Relaxed structures from a DFT study of anatase TiO2 with 1 Mg for Ti and 1 interstitial Mg in 8 formula units; lowest arrangement found, stress-free

They can include metastable forms, forms that only their symmetry keeps from distorting, and reference structures, such as a clean host or a free molecule. Many lattices were held, and may come from another functional. Learned potentials proposed many of the starting structures, and made any amorphous part.

A crystal, started in the anatase structure (2 Mg, 16 O and 7 Ti atoms), relaxed in PBEsol with the lattice free:
25
Lattice="3.8101 3.9205 0.017 3.8156 -3.9258 -0.009 -0.0101 -0.0329 -9.3365" pbc="T T T"
O 3.817 -1.986 -9.13
O 3.82 1.903 -9.025
O 0.153 -0.073 -7.433
O 3.66 0.017 -7.419
Mg 3.807 -1.982 -7.073
Ti 3.806 1.937 -7.094
O 1.953 1.92 -6.591
O 5.656 1.942 -6.592
Mg 1.911 -0.031 -6.505
O 3.791 -1.969 -4.957
O 3.802 1.904 -5.003
Ti 5.557 -1.906 -4.607
Ti 5.596 1.807 -4.588
O 1.878 -0.025 -4.409
O 5.72 -0.039 -4.274
O 1.909 1.937 -2.681
O 5.709 1.947 -2.682
Ti 1.95 -0.1 -2.417
Ti 5.774 -0.126 -2.294
O 0.014 0.002 -2.028
O 3.823 -0.004 -2.024
O 1.922 -0.001 -0.445
O 5.734 -0.015 -0.38
Ti 3.847 -3.714 -0.057
Ti 3.807 0.105 -0.052

A crystal, started in the anatase structure (2 Mg, 16 O and 7 Ti atoms), relaxed in r2SCAN+rVV10 with the lattice free:
25
Lattice="3.8166 3.9198 0.0212 3.8151 -3.9183 -0.0088 -0.0157 -0.0377 -9.3084" pbc="T T T"
O 3.812 -1.983 -9.093
O 3.819 1.904 -8.993
O 0.145 -0.069 -7.396
O 3.659 0.014 -7.383
Ti 3.804 1.938 -7.065
Mg 3.801 -1.979 -7.044
O 1.944 1.914 -6.581
O 5.66 1.947 -6.58
Mg 1.907 -0.032 -6.499
O 3.802 1.902 -4.983
O 3.788 -1.964 -4.942
Ti 5.556 -1.903 -4.6
Ti 5.603 1.81 -4.579
O 1.874 -0.027 -4.409
O 5.725 -0.037 -4.264
O 1.912 1.931 -2.67
O 5.714 1.946 -2.669
Ti 1.955 -0.098 -2.405
Ti 5.782 -0.12 -2.285
O 0.015 -0.001 -2.022
O 3.827 -0.007 -2.017
O 1.924 0.002 -0.434
O 5.739 -0.008 -0.368
Ti 3.845 -3.71 -0.05
Ti 3.813 0.099 -0.042

A crystal, started in the anatase structure (2 Mg, 16 O and 7 Ti atoms), relaxed in LDA with the lattice free:
25
Lattice="3.7792 3.8746 0.0169 3.779 -3.8743 -0.007 -0.0125 -0.0302 -9.2691" pbc="T T T"
O 3.777 -1.956 -9.059
O 3.78 1.893 -8.958
O 0.149 -0.064 -7.371
O 3.622 0.016 -7.361
Mg 3.769 -1.955 -7.019
Ti 3.77 1.917 -7.038
Mg 1.89 -0.027 -6.461
O 1.928 1.905 -6.549
O 5.608 1.918 -6.548
O 3.765 1.889 -4.973
O 3.754 -1.94 -4.923
Ti 5.529 -1.877 -4.577
Ti 5.572 1.803 -4.559
O 1.862 -0.025 -4.385
O 5.675 -0.032 -4.244
O 1.893 1.909 -2.662
O 5.659 1.92 -2.659
Ti 1.921 -0.069 -2.393
Ti 5.71 -0.086 -2.28
O 0.014 -0.001 -2.012
O 3.789 -0.003 -2.008
O 1.902 -0.005 -0.439
O 5.681 -0.011 -0.372
Ti 3.805 -3.698 -0.049
Ti 3.775 0.077 -0.045
